Relaxed structures from a DFT study of Ag on Ga's site in InGaZnO4 (P2/m)

They can include metastable forms and reference structures, such as a clean host or a free molecule. Learned potentials proposed many of the starting structures, and made any amorphous part.

A periodic cell (AgGa23In24O96Zn24, charge -2), relaxed in HSE06:
168
Lattice="-6.6269 -7.6318 8.5523 -6.6422 7.5823 -8.6074 -3.3892 -9.5682 -8.6349" pbc="T T T"
Zn -9.998 -2.008 -17.192
O -9.957 -2.352 -15.166
Ga -8.325 -2.979 -14.72
O -13.328 -5.787 -12.843
O -6.697 -5.774 -12.788
O -8.366 -2.918 -12.782
O -9.993 -5.749 -12.716
O -11.637 -2.902 -12.672
O -8.322 2.79 -12.655
O -10.022 -0.071 -12.486
In -11.671 -4.826 -11.713
In -8.358 -4.819 -11.688
In -6.695 -1.959 -11.672
In -10.009 -1.969 -11.596
In -8.357 0.889 -11.597
O -11.67 -6.735 -10.727
O -6.735 -3.864 -10.677
O -8.385 -6.709 -10.578
O -8.311 -1.056 -10.597
O -10.011 -3.881 -10.54
Zn -11.679 -6.756 -8.73
Zn -6.699 -3.838 -8.691
O -13.329 -7.796 -8.572
Ga -14.958 -6.736 -8.61
Ga -8.374 -6.747 -8.626
Zn -5.036 -6.681 -8.573
Ga -10.028 -3.895 -8.6
Zn -8.342 -1.002 -8.641
Ga -5.025 -0.984 -8.604
Ga -6.678 1.868 -8.585
O -6.807 -7.747 -8.499
O -8.408 -4.858 -8.41
O -4.976 -4.67 -8.409
O -10.066 -2.007 -8.383
O -6.715 3.747 -8.393
O -9.975 -7.672 -8.346
O -11.634 -4.815 -8.318
O -6.618 -1.895 -8.275
O -8.282 0.949 -8.276
O -14.742 -6.615 -6.707
O -13.383 -9.654 -6.489
O -6.751 -9.607 -6.456
O -8.423 -6.76 -6.469
O -5.311 -6.48 -6.541
O -10.051 -3.914 -6.459
O -9.962 -9.558 -6.352
O -11.594 -6.719 -6.366
O -3.425 -3.859 -6.416
O -11.693 -1.018 -6.443
O -5.046 -0.987 -6.416
O -6.694 1.858 -6.441
O -8.365 4.673 -6.445
O -13.245 -3.828 -6.341
O -6.647 -3.762 -6.336
O -8.275 -0.946 -6.338
O -9.936 1.886 -6.332
O -4.869 4.715 -6.322
Ga -8.346 -10.527 -6.17
Ga -10.002 -7.681 -6.17
Ga -11.662 -4.841 -6.175
Zn -11.678 -10.557 -6.109
Zn -13.329 -7.717 -6.091
Ag -3.417 -7.693 -6.094
Zn -8.32 -4.827 -6.09
Ga -5.044 -4.744 -6.118
Zn -9.992 -1.97 -6.079
Ga -6.652 -1.902 -6.149
Ga -8.302 0.941 -6.145
Zn -6.633 3.814 -6.068
Zn -5.05 -10.532 -6.048
Zn -6.708 -7.672 -6.041
Zn -3.343 -1.929 -6.048
Zn -4.984 0.945 -6.044
O -8.339 -10.522 -4.229
O -10 -7.675 -4.221
O -11.653 -4.845 -4.229
O -5.02 -4.793 -4.17
O -13.291 -1.971 -4.209
O -6.656 -1.929 -4.204
O -8.293 0.931 -4.216
O -11.656 -10.53 -4.12
O -13.311 -7.674 -4.098
O -6.651 -7.645 -4.055
O -8.299 -4.804 -4.096
O -9.958 -1.955 -4.104
O -3.31 -1.915 -4.059
O -4.958 0.962 -4.064
O -9.995 -13.416 -4.042
O -11.627 0.927 -4.02
In -11.668 -12.441 -3.078
In -8.338 -12.42 -3.096
In -10.001 -9.571 -3.138
In -6.678 -9.561 -3.082
In -11.659 -6.731 -3.111
In -8.329 -6.717 -3.087
In -13.306 -3.882 -3.122
In -9.978 -3.872 -3.115
In -6.66 -3.847 -3.08
In -3.348 -3.83 -3.065
In -11.623 -1.014 -3.054
In -8.299 -0.994 -3.118
In -4.99 -0.97 -3.087
In -9.94 1.873 -3.072
In -6.631 1.892 -3.081
In -5.017 -6.696 -2.987
In -1.671 -0.969 -3.018
In -3.316 1.896 -3.012
O -11.749 -14.327 -2.072
O -6.686 -11.469 -2.099
O -8.366 -8.632 -2.094
O -10.008 -5.787 -2.106
O -11.647 -2.97 -2.119
O -5.031 -2.878 -2.073
O -6.665 -0.035 -2.092
O -8.241 -14.272 -1.997
O -9.995 -11.43 -2.037
O -11.643 -8.623 -1.987
O -13.298 -5.78 -1.971
O -3.378 -5.678 -1.993
O -8.309 -2.901 -1.981
O -9.903 -0.062 -2.028
O -3.359 -0.031 -1.959
O -5.074 -8.637 -1.879
O -6.678 -5.743 -1.944
O -1.679 -2.897 -1.937
O -9.921 -15.246 -0.134
Zn -6.696 -11.462 -0.106
Ga -10.009 -11.442 -0.092
Zn -8.324 -8.604 -0.111
Zn -9.958 -5.774 -0.118
Zn -11.598 -2.932 -0.126
Zn -5.004 -2.884 -0.091
Ga -9.926 -0.072 -0.078
Zn -6.636 -0.029 -0.109
Ga -5.046 -8.61 0.034
Ga -6.68 -5.757 0.009
Zn -3.364 -5.721 -0.032
Ga -8.305 -2.918 -0.033
Ga -1.699 -2.867 0.012
Ga -3.355 -0.032 -0.009
O -8.419 -12.376 0.056
O -11.467 -1.024 0.131
O -1.782 -1.01 0.136
O -10.041 -9.566 0.177
O -11.688 -6.736 0.165
O -5.074 -6.726 0.197
O -6.703 -3.881 0.173
O -8.322 -1.045 0.181
O -6.645 -9.532 0.335
O -8.268 -6.685 0.276
O -9.886 -3.852 0.267
O -3.306 -3.784 0.331
O -4.953 -0.957 0.321
O -6.699 -5.764 2.153
O -8.316 -2.931 2.155
O -8.254 -8.553 2.282
O -9.875 -5.731 2.261
O -4.942 -2.845 2.291
Zn -8.344 -12.419 2.514
Ga -6.649 -9.542 2.464
Ga -8.276 -6.69 2.534
Ga -9.902 -3.859 2.466
Ga -3.32 -3.806 2.47
Zn -5.009 -6.675 2.62
Zn -6.634 -3.846 2.622
O -8.279 -6.681 4.454
In -6.608 -5.72 5.779
O -6.655 -7.721 6.552

A periodic cell (AgGa23In24O96Zn24, charge -1, net moment 1 μB), relaxed in HSE06:
168
Lattice="-6.6269 -7.6318 8.5523 -6.6422 7.5823 -8.6074 -3.3892 -9.5682 -8.6349" pbc="T T T"
O -9.961 -2.277 -15.09
O -13.353 -5.804 -12.816
O -6.688 -5.784 -12.776
O -8.353 -2.926 -12.789
O -9.999 -5.76 -12.705
O -11.651 -2.915 -12.68
O -10.018 -0.073 -12.686
O -8.318 2.81 -12.66
In -11.675 -4.834 -11.702
In -8.358 -4.825 -11.684
In -10.009 -1.976 -11.657
In -6.692 -1.96 -11.669
In -8.345 0.894 -11.653
O -11.685 -6.742 -10.712
O -6.731 -3.868 -10.673
O -8.354 -1.03 -10.652
O -8.376 -6.716 -10.572
O -10.012 -3.877 -10.555
Zn -11.669 -6.748 -8.718
Zn -6.705 -3.832 -8.687
Zn -8.347 -0.994 -8.678
Ga -14.942 -6.724 -8.59
Ga -8.379 -6.741 -8.624
Zn -5.069 -6.673 -8.595
Ga -10.025 -3.884 -8.613
Ga -5.03 -0.985 -8.604
Ga -6.68 1.859 -8.593
Zn -6.623 7.528 -8.571
O -13.339 -7.781 -8.543
O -6.797 -7.736 -8.476
O -8.411 -4.853 -8.417
O -4.983 -4.69 -8.377
O -10.06 -1.998 -8.406
O -6.716 3.739 -8.39
O -9.971 -7.674 -8.34
O -11.627 -4.806 -8.319
O -6.632 -1.889 -8.295
O -8.283 0.944 -8.29
O -14.744 -6.61 -6.642
O -13.378 -9.646 -6.492
O -6.748 -9.606 -6.46
O -8.418 -6.747 -6.472
O -5.248 -6.511 -6.475
O -10.045 -3.896 -6.463
O -11.685 -1.02 -6.453
O -9.956 -9.557 -6.351
O -11.58 -6.703 -6.37
O -3.419 -3.854 -6.428
O -13.233 -3.807 -6.351
O -5.05 -0.994 -6.426
O -6.697 1.845 -6.437
O -8.37 4.658 -6.436
O -6.647 -3.762 -6.346
O -8.276 -0.945 -6.334
O -9.927 1.885 -6.333
O -4.88 4.712 -6.309
Ga -14.947 -10.616 -6.179
Ga -8.344 -10.53 -6.163
Ga -9.993 -7.679 -6.166
Ag -3.376 -7.662 -6.172
Ga -11.649 -4.824 -6.172
Zn -11.671 -10.556 -6.102
Zn -5.059 -10.556 -6.055
Zn -13.288 -7.712 -6.089
Zn -6.722 -7.669 -6.052
Zn -8.328 -4.814 -6.085
Ga -5.044 -4.733 -6.127
Zn -9.987 -1.959 -6.073
Ga -6.658 -1.9 -6.144
Ga -8.303 0.935 -6.134
Zn -6.637 3.791 -6.057
Zn -3.344 -1.921 -6.043
Zn -4.987 0.938 -6.037
O -8.342 -10.533 -4.222
O -9.998 -7.675 -4.22
O -11.651 -4.834 -4.227
O -5.016 -4.781 -4.181
O -13.29 -1.952 -4.199
O -6.656 -1.929 -4.2
O -8.304 0.93 -4.199
O -9.995 -13.395 -4.075
O -11.653 -10.534 -4.115
O -13.296 -7.678 -4.103
O -6.658 -7.652 -4.068
O -8.299 -4.799 -4.095
O -9.959 -1.947 -4.093
O -3.307 -1.909 -4.056
O -4.955 0.957 -4.056
O -11.609 0.919 -4.047
In -11.666 -12.444 -3.076
In -8.35 -12.431 -3.073
In -10 -9.574 -3.131
In -6.683 -9.566 -3.083
In -11.652 -6.727 -3.105
In -8.33 -6.714 -3.089
In -5.019 -6.696 -3.052
In -13.299 -3.875 -3.114
In -9.977 -3.865 -3.108
In -6.662 -3.842 -3.078
In -3.347 -3.828 -3.063
In -11.624 -1.007 -3.051
In -8.303 -0.991 -3.105
In -4.989 -0.972 -3.078
In -6.636 1.884 -3.073
In -1.669 -0.965 -3.01
In -9.955 1.867 -3.043
In -3.314 1.893 -3.005
O -11.697 -14.356 -2.065
O -6.695 -11.478 -2.094
O -8.363 -8.631 -2.096
O -10.004 -5.78 -2.103
O -11.649 -2.953 -2.108
O -5.024 -2.885 -2.071
O -6.665 -0.039 -2.083
O -8.334 -14.324 -1.956
O -10.001 -11.444 -2.018
O -11.647 -8.625 -1.99
O -13.3 -5.777 -1.983
O -6.67 -5.747 -1.957
O -3.375 -5.732 -2.05
O -8.309 -2.899 -1.974
O -9.924 -0.061 -1.998
O -5.03 -8.611 -1.934
O -1.676 -2.89 -1.935
O -3.344 -0.027 -1.944
Ga -10.011 -11.447 -0.073
Zn -6.684 -11.449 -0.103
Zn -8.324 -8.605 -0.113
Zn -9.963 -5.771 -0.116
Zn -3.354 -5.732 -0.071
Zn -11.602 -2.939 -0.119
Zn -4.997 -2.885 -0.086
Zn -6.635 -0.033 -0.101
Ga -5.03 -8.602 -0.003
Ga -6.673 -5.756 -0.01
Ga -8.31 -2.915 -0.029
Ga -1.7 -2.885 0.013
Ga -9.936 -0.07 -0.049
Ga -3.35 -0.032 0.005
O -8.409 -12.386 0.077
O -9.933 -15.252 0.23
O -10.043 -9.571 0.169
O -11.69 -6.737 0.158
O -5.065 -6.723 0.187
O -6.704 -3.881 0.179
O -11.491 -1.021 0.191
O -8.329 -1.041 0.186
O -1.767 -1.019 0.163
O -6.627 -9.517 0.297
O -8.264 -6.679 0.283
O -9.892 -3.848 0.272
O -3.302 -3.803 0.308
O -4.947 -0.957 0.32
O -6.691 -5.766 2.157
O -8.325 -2.928 2.153
O -8.248 -8.56 2.265
O -9.883 -5.732 2.257
O -4.927 -2.846 2.28
Zn -8.323 -12.375 2.514
Ga -6.637 -9.525 2.466
Ga -8.278 -6.691 2.489
Ga -9.906 -3.862 2.469
Ga -3.323 -3.821 2.487
Zn -4.993 -6.679 2.581
Zn -6.631 -3.837 2.58
O -8.284 -6.687 4.428
In -6.626 -5.73 5.604
O -6.654 -7.661 6.566

A periodic cell (AgGa23In24O96Zn24, charge +1, net moment 1 μB), relaxed in HSE06:
168
Lattice="-6.6269 -7.6318 8.5523 -6.6422 7.5823 -8.6074 -3.3892 -9.5682 -8.6349" pbc="T T T"
O -9.879 -2.15 -14.975
O -13.355 -5.816 -12.816
O -6.689 -5.789 -12.782
O -8.338 -2.942 -12.77
O -10 -5.781 -12.68
O -11.651 -2.938 -12.691
O -8.326 2.805 -12.668
In -11.682 -4.856 -11.687
In -8.351 -4.845 -11.663
In -10.02 -2.017 -11.65
In -6.688 -1.964 -11.656
In -8.326 0.904 -11.658
O -11.716 -6.767 -10.69
O -6.714 -3.88 -10.667
O -8.396 -1.009 -10.699
O -8.357 -6.739 -10.552
O -10.018 -3.899 -10.552
Zn -11.682 -6.745 -8.71
Zn -5.107 -6.643 -8.693
Zn -6.706 -3.827 -8.684
Zn -8.353 -0.993 -8.696
Ga -6.706 -9.588 -8.618
Ga -8.381 -6.73 -8.613
Ga -10.027 -3.883 -8.606
Ga -5.036 -0.988 -8.606
Ga -6.677 1.851 -8.595
Ga -8.325 4.683 -8.596
O -13.413 -7.747 -8.431
O -6.764 -7.703 -8.396
O -8.409 -4.847 -8.413
O -10.06 -1.998 -8.438
O -6.706 3.731 -8.393
O -9.976 -7.661 -8.318
O -11.63 -4.809 -8.313
O -4.985 -4.721 -8.33
O -6.644 -1.891 -8.318
O -8.282 0.938 -8.312
O -13.344 -9.654 -6.482
O -6.714 -9.594 -6.453
O -14.902 -6.693 -6.542
O -8.411 -6.73 -6.464
O -10.051 -3.885 -6.468
O -11.687 -1.037 -6.472
O -9.937 -9.552 -6.364
O -11.609 -6.703 -6.372
O -5.093 -6.499 -6.369
O -13.257 -3.833 -6.366
O -3.409 -3.819 -6.433
O -5.058 -1 -6.442
O -6.699 1.832 -6.44
O -8.348 4.655 -6.43
O -6.64 -3.761 -6.345
O -8.279 -0.949 -6.341
O -9.916 1.881 -6.336
O -4.891 4.714 -6.295
Ga -8.323 -10.523 -6.17
Ag -3.56 -7.768 -6.192
Ga -9.994 -7.672 -6.168
Ga -11.647 -4.816 -6.168
Ga -14.882 -10.635 -6.143
Zn -11.63 -10.566 -6.093
Zn -5.047 -10.577 -6.06
Zn -13.268 -7.745 -6.086
Zn -6.728 -7.654 -6.068
Zn -8.339 -4.792 -6.073
Ga -5.024 -4.666 -6.094
Zn -9.985 -1.95 -6.066
Ga -6.666 -1.892 -6.128
Ga -8.301 0.925 -6.131
Zn -3.347 -1.884 -6.035
Zn -4.991 0.93 -6.034
Zn -6.631 3.761 -6.032
O -8.34 -10.528 -4.229
O -10.007 -7.673 -4.228
O -3.46 -7.709 -4.227
O -11.653 -4.825 -4.23
O -5.015 -4.762 -4.169
O -13.292 -1.963 -4.216
O -6.656 -1.924 -4.188
O -8.301 0.918 -4.19
O -9.992 -13.386 -4.11
O -11.639 -10.531 -4.108
O -13.311 -7.677 -4.117
O -6.661 -7.644 -4.094
O -8.299 -4.786 -4.091
O -9.95 -1.936 -4.084
O -11.6 0.908 -4.08
O -3.316 -1.909 -4.049
O -4.96 0.942 -4.048
In -11.663 -12.445 -3.107
In -8.354 -12.432 -3.115
In -9.997 -9.574 -3.115
In -6.687 -9.571 -3.097
In -11.65 -6.723 -3.108
In -8.341 -6.707 -3.101
In -5.056 -6.688 -3.05
In -13.294 -3.871 -3.11
In -9.978 -3.858 -3.099
In -6.67 -3.827 -3.06
In -11.621 -1.009 -3.082
In -8.304 -0.987 -3.076
In -4.988 -0.973 -3.052
In -9.957 1.853 -3.08
In -6.638 1.871 -3.051
In -3.349 -3.825 -3.046
In -1.671 -0.969 -3.043
In -3.316 1.883 -3.039
O -11.679 -14.37 -2.102
O -6.716 -11.494 -2.093
O -8.356 -8.626 -2.108
O -10.008 -5.775 -2.106
O -3.376 -5.781 -2.094
O -11.651 -2.932 -2.103
O -5.018 -2.887 -2.054
O -6.662 -0.041 -2.057
O -8.39 -14.361 -1.964
O -9.983 -11.477 -1.998
O -11.656 -8.624 -2
O -5.024 -8.608 -1.968
O -13.301 -5.774 -1.995
O -6.681 -5.742 -1.957
O -8.316 -2.891 -1.959
O -9.948 -0.035 -1.963
O -1.674 -2.879 -1.933
O -3.31 -0.014 -1.918
Ga -8.366 -14.345 -0.069
Ga -10.014 -11.459 -0.065
Zn -6.686 -11.466 -0.112
Zn -8.327 -8.608 -0.123
Zn -9.97 -5.77 -0.12
Zn -3.348 -5.745 -0.09
Zn -11.601 -2.943 -0.119
Zn -4.985 -2.879 -0.07
Zn -13.241 -0.155 -0.114
Zn -6.624 -0.031 -0.076
Ga -5.03 -8.611 -0.018
Ga -6.673 -5.754 -0.011
Ga -8.311 -2.908 -0.017
Ga -9.946 -0.068 -0.03
O -10.047 -9.585 0.145
O -11.691 -6.743 0.147
O -8.415 -12.469 0.173
O -5.063 -6.729 0.168
O -6.7 -3.874 0.188
O -8.337 -1.027 0.189
O -1.716 -1.016 0.232
O -10.016 -15.304 0.344
O -6.629 -9.533 0.279
O -8.267 -6.68 0.286
O -9.898 -3.843 0.284
O -3.284 -3.815 0.298
O -11.517 -1.012 0.254
O -4.913 -0.94 0.329
O -6.684 -5.77 2.148
O -8.249 -8.569 2.247
O -8.327 -2.925 2.151
O -9.893 -5.737 2.253
O -4.904 -2.841 2.27
Ga -6.641 -9.534 2.446
Ga -8.281 -6.694 2.444
Zn -8.345 -12.335 2.522
Zn -4.984 -6.69 2.54
Ga -9.907 -3.869 2.458
Zn -6.62 -3.834 2.536
Ga -3.31 -3.829 2.477
O -8.293 -6.699 4.394
In -6.64 -5.742 5.497
O -6.652 -7.647 6.531

A periodic cell (AgGa23In24O96Zn24), relaxed in HSE06:
168
Lattice="-6.6269 -7.6318 8.5523 -6.6422 7.5823 -8.6074 -3.3892 -9.5682 -8.6349" pbc="T T T"
O -9.966 -2.205 -15.046
O -13.363 -5.813 -12.804
O -6.686 -5.789 -12.773
O -8.352 -2.929 -12.794
O -10.01 -0.072 -12.835
O -10.002 -5.769 -12.697
O -11.654 -2.924 -12.688
O -8.31 2.821 -12.668
In -11.678 -4.843 -11.697
In -8.357 -4.833 -11.681
In -10.01 -1.995 -11.682
In -6.69 -1.96 -11.672
In -8.32 0.908 -11.675
O -11.694 -6.75 -10.701
O -6.728 -3.869 -10.673
O -8.384 -1.01 -10.697
O -8.369 -6.724 -10.567
O -10.012 -3.881 -10.562
Zn -11.659 -6.74 -8.713
Zn -6.708 -3.828 -8.688
Zn -8.35 -0.99 -8.703
Ga -14.923 -6.71 -8.593
Ga -8.383 -6.736 -8.623
Zn -5.103 -6.664 -8.621
Ga -10.022 -3.877 -8.618
Ga -5.033 -0.985 -8.604
Ga -6.681 1.855 -8.594
Zn -6.635 7.492 -8.592
O -13.346 -7.765 -8.495
O -6.793 -7.731 -8.448
O -8.411 -4.851 -8.421
O -10.056 -1.991 -8.431
O -6.717 3.735 -8.388
O -9.97 -7.674 -8.331
O -11.622 -4.801 -8.32
O -4.985 -4.707 -8.346
O -6.642 -1.887 -8.312
O -8.285 0.941 -8.307
O -14.801 -6.636 -6.59
O -13.375 -9.641 -6.488
O -6.75 -9.609 -6.461
O -8.414 -6.738 -6.471
O -10.04 -3.88 -6.469
O -11.679 -1.018 -6.46
O -9.954 -9.555 -6.353
O -11.579 -6.691 -6.369
O -5.185 -6.546 -6.44
O -13.229 -3.799 -6.358
O -6.642 -3.768 -6.352
O -3.414 -3.85 -6.434
O -5.055 -1 -6.436
O -6.702 1.835 -6.438
O -8.371 4.651 -6.432
O -8.275 -0.946 -6.336
O -9.923 1.881 -6.33
O -4.891 4.716 -6.3
Ga -14.942 -10.613 -6.182
Ga -8.347 -10.535 -6.161
Ga -9.99 -7.675 -6.165
Ag -3.365 -7.656 -6.2
Ga -11.638 -4.809 -6.168
Zn -11.664 -10.559 -6.098
Zn -5.072 -10.57 -6.061
Zn -13.268 -7.71 -6.093
Zn -6.732 -7.674 -6.063
Zn -8.333 -4.803 -6.081
Ga -5.037 -4.727 -6.134
Zn -9.984 -1.948 -6.066
Ga -6.662 -1.901 -6.139
Ga -8.305 0.928 -6.127
Zn -3.344 -1.912 -6.044
Zn -4.99 0.932 -6.036
Zn -6.64 3.775 -6.048
O -8.346 -10.536 -4.22
O -9.997 -7.673 -4.221
O -11.647 -4.821 -4.226
O -5.015 -4.782 -4.193
O -13.287 -1.942 -4.196
O -6.658 -1.93 -4.197
O -8.309 0.925 -4.189
O -9.994 -13.392 -4.078
O -11.648 -10.534 -4.112
O -13.288 -7.675 -4.111
O -6.658 -7.652 -4.083
O -8.301 -4.793 -4.094
O -9.958 -1.937 -4.084
O -3.308 -1.907 -4.057
O -4.957 0.95 -4.053
O -11.607 0.919 -4.047
In -11.666 -12.445 -3.082
In -8.354 -12.433 -3.073
In -10 -9.574 -3.122
In -6.685 -9.568 -3.091
In -11.644 -6.721 -3.104
In -8.333 -6.71 -3.093
In -5.034 -6.688 -3.08
In -13.292 -3.866 -3.108
In -9.976 -3.858 -3.1
In -6.666 -3.837 -3.077
In -3.346 -3.828 -3.07
In -11.623 -1.002 -3.051
In -8.305 -0.99 -3.09
In -4.99 -0.976 -3.072
In -6.638 1.877 -3.066
In -1.671 -0.965 -3.015
In -9.958 1.862 -3.04
In -3.316 1.887 -3.013
O -11.685 -14.367 -2.058
O -6.7 -11.48 -2.094
O -8.358 -8.628 -2.101
O -10.002 -5.774 -2.101
O -3.372 -5.769 -2.096
O -11.649 -2.938 -2.096
O -5.019 -2.894 -2.073
O -6.664 -0.043 -2.074
O -10 -11.458 -2.001
O -11.651 -8.624 -1.993
O -5.001 -8.594 -1.979
O -13.296 -5.772 -1.989
O -6.67 -5.745 -1.965
O -8.31 -2.895 -1.966
O -9.938 -0.053 -1.97
O -8.367 -14.342 -1.925
O -1.677 -2.886 -1.935
O -3.335 -0.025 -1.932
Ga -10.01 -11.449 -0.06
Zn -6.671 -11.437 -0.107
Zn -8.323 -8.602 -0.116
Zn -9.966 -5.769 -0.114
Zn -3.35 -5.741 -0.099
Zn -11.605 -2.942 -0.111
Zn -4.995 -2.891 -0.086
Zn -6.636 -0.036 -0.091
Ga -5.019 -8.595 -0.028
Ga -6.672 -5.755 -0.017
Ga -8.311 -2.914 -0.022
Ga -1.702 -2.9 0.01
Ga -9.941 -0.066 -0.028
Ga -3.35 -0.036 0.011
O -8.397 -12.395 0.115
O -10.044 -9.574 0.163
O -11.691 -6.739 0.155
O -5.061 -6.721 0.168
O -6.705 -3.881 0.181
O -11.51 -1.015 0.238
O -8.336 -1.038 0.194
O -1.759 -1.027 0.191
O -6.614 -9.506 0.27
O -8.263 -6.676 0.285
O -9.897 -3.844 0.282
O -3.3 -3.818 0.294
O -4.944 -0.962 0.32
O -9.94 -15.258 0.369
O -6.685 -5.769 2.158
O -8.327 -2.928 2.157
O -8.244 -8.563 2.256
O -9.887 -5.733 2.259
O -4.921 -2.851 2.279
Zn -8.313 -12.35 2.511
Ga -6.629 -9.515 2.466
Ga -8.278 -6.691 2.473
Ga -9.91 -3.862 2.467
Ga -3.324 -3.831 2.493
Zn -4.987 -6.681 2.573
Zn -6.63 -3.839 2.568
O -8.286 -6.69 4.421
In -6.633 -5.733 5.564
O -6.657 -7.643 6.578

A periodic cell (AgGa23In24O96Zn24, charge -1, net moment 1 μB), relaxed in HSE06:
168
Lattice="-6.6269 -7.6318 8.5523 -6.6422 7.5823 -8.6074 -3.3892 -9.5682 -8.6349" pbc="T T T"
O -9.961 -2.277 -15.089
O -13.353 -5.805 -12.816
O -6.689 -5.785 -12.776
O -8.354 -2.927 -12.789
O -10 -5.761 -12.705
O -11.652 -2.916 -12.68
O -10.019 -0.074 -12.686
O -8.319 2.809 -12.66
In -11.676 -4.835 -11.703
In -8.359 -4.825 -11.684
In -10.01 -1.977 -11.657
In -6.693 -1.961 -11.67
In -8.346 0.893 -11.653
O -11.686 -6.743 -10.712
O -6.732 -3.869 -10.673
O -8.355 -1.03 -10.653
O -8.377 -6.717 -10.572
O -10.013 -3.877 -10.555
Zn -11.669 -6.749 -8.718
Zn -6.706 -3.832 -8.688
Zn -8.348 -0.995 -8.678
Ga -14.942 -6.724 -8.591
Ga -8.379 -6.741 -8.624
Zn -5.069 -6.673 -8.596
Ga -10.026 -3.884 -8.613
Ga -5.031 -0.985 -8.604
Ga -6.681 1.859 -8.593
Zn -6.623 7.528 -8.571
O -13.34 -7.782 -8.544
O -6.798 -7.736 -8.476
O -8.412 -4.854 -8.417
O -4.984 -4.69 -8.377
O -10.061 -1.998 -8.407
O -6.717 3.738 -8.39
O -9.972 -7.675 -8.34
O -11.628 -4.807 -8.319
O -6.633 -1.889 -8.295
O -8.284 0.943 -8.29
O -14.744 -6.609 -6.643
O -13.379 -9.647 -6.493
O -6.749 -9.606 -6.46
O -8.419 -6.748 -6.472
O -5.248 -6.511 -6.475
O -10.046 -3.896 -6.463
O -11.686 -1.02 -6.453
O -9.957 -9.558 -6.351
O -11.581 -6.704 -6.37
O -3.42 -3.855 -6.428
O -13.234 -3.807 -6.351
O -5.051 -0.994 -6.426
O -6.698 1.844 -6.437
O -8.37 4.658 -6.436
O -6.648 -3.762 -6.346
O -8.277 -0.945 -6.334
O -9.927 1.885 -6.333
O -4.881 4.711 -6.309
Ga -14.948 -10.617 -6.179
Ga -8.345 -10.531 -6.163
Ga -9.994 -7.679 -6.166
Ag -3.376 -7.662 -6.171
Ga -11.65 -4.824 -6.172
Zn -11.672 -10.557 -6.102
Zn -5.06 -10.557 -6.055
Zn -13.289 -7.713 -6.089
Zn -6.722 -7.67 -6.053
Zn -8.329 -4.814 -6.085
Ga -5.045 -4.733 -6.127
Zn -9.988 -1.959 -6.073
Ga -6.659 -1.9 -6.144
Ga -8.304 0.935 -6.134
Zn -6.638 3.79 -6.057
Zn -3.345 -1.922 -6.043
Zn -4.988 0.937 -6.037
O -8.342 -10.533 -4.222
O -9.999 -7.675 -4.22
O -11.652 -4.834 -4.228
O -5.017 -4.782 -4.181
O -13.291 -1.952 -4.199
O -6.657 -1.93 -4.2
O -8.305 0.929 -4.199
O -9.996 -13.395 -4.075
O -11.654 -10.534 -4.116
O -13.297 -7.678 -4.103
O -6.659 -7.653 -4.069
O -8.3 -4.799 -4.095
O -9.96 -1.947 -4.093
O -3.308 -1.91 -4.056
O -4.956 0.957 -4.056
O -11.61 0.918 -4.047
In -11.667 -12.445 -3.077
In -8.351 -12.432 -3.073
In -10.001 -9.575 -3.131
In -6.684 -9.567 -3.083
In -11.653 -6.727 -3.106
In -8.331 -6.714 -3.09
In -5.02 -6.696 -3.052
In -13.3 -3.876 -3.115
In -9.978 -3.865 -3.108
In -6.663 -3.842 -3.078
In -3.348 -3.829 -3.063
In -11.625 -1.007 -3.051
In -8.304 -0.992 -3.105
In -4.99 -0.972 -3.078
In -6.637 1.884 -3.073
In -1.67 -0.966 -3.01
In -9.956 1.866 -3.043
In -3.315 1.892 -3.005
O -11.698 -14.357 -2.065
O -6.695 -11.478 -2.094
O -8.364 -8.631 -2.096
O -10.006 -5.781 -2.103
O -11.65 -2.953 -2.108
O -5.025 -2.885 -2.071
O -6.666 -0.04 -2.083
O -8.336 -14.325 -1.956
O -10.002 -11.445 -2.018
O -11.648 -8.625 -1.99
O -13.301 -5.778 -1.983
O -6.671 -5.747 -1.957
O -3.376 -5.732 -2.05
O -8.31 -2.899 -1.974
O -9.925 -0.062 -1.998
O -5.031 -8.611 -1.934
O -1.677 -2.89 -1.935
O -3.345 -0.028 -1.943
Ga -10.012 -11.447 -0.073
Zn -6.685 -11.449 -0.103
Zn -8.325 -8.605 -0.113
Zn -9.964 -5.771 -0.116
Zn -3.355 -5.732 -0.072
Zn -11.603 -2.94 -0.119
Zn -4.998 -2.886 -0.086
Zn -6.636 -0.034 -0.101
Ga -5.031 -8.603 -0.004
Ga -6.674 -5.757 -0.01
Ga -8.31 -2.915 -0.029
Ga -1.701 -2.885 0.012
Ga -9.937 -0.071 -0.049
Ga -3.351 -0.033 0.005
O -8.41 -12.386 0.076
O -9.934 -15.253 0.23
O -10.044 -9.571 0.169
O -11.691 -6.738 0.158
O -5.066 -6.723 0.187
O -6.704 -3.881 0.179
O -11.492 -1.022 0.19
O -8.33 -1.041 0.186
O -1.768 -1.02 0.164
O -6.628 -9.517 0.297
O -8.265 -6.679 0.283
O -9.893 -3.849 0.271
O -3.302 -3.804 0.308
O -4.947 -0.957 0.32
O -6.692 -5.766 2.157
O -8.326 -2.928 2.153
O -8.249 -8.561 2.264
O -9.884 -5.733 2.257
O -4.928 -2.847 2.28
Zn -8.323 -12.375 2.514
Ga -6.637 -9.525 2.466
Ga -8.279 -6.692 2.489
Ga -9.907 -3.862 2.469
Ga -3.323 -3.821 2.487
Zn -4.994 -6.679 2.581
Zn -6.632 -3.837 2.58
O -8.285 -6.687 4.427
In -6.627 -5.73 5.604
O -6.654 -7.662 6.566
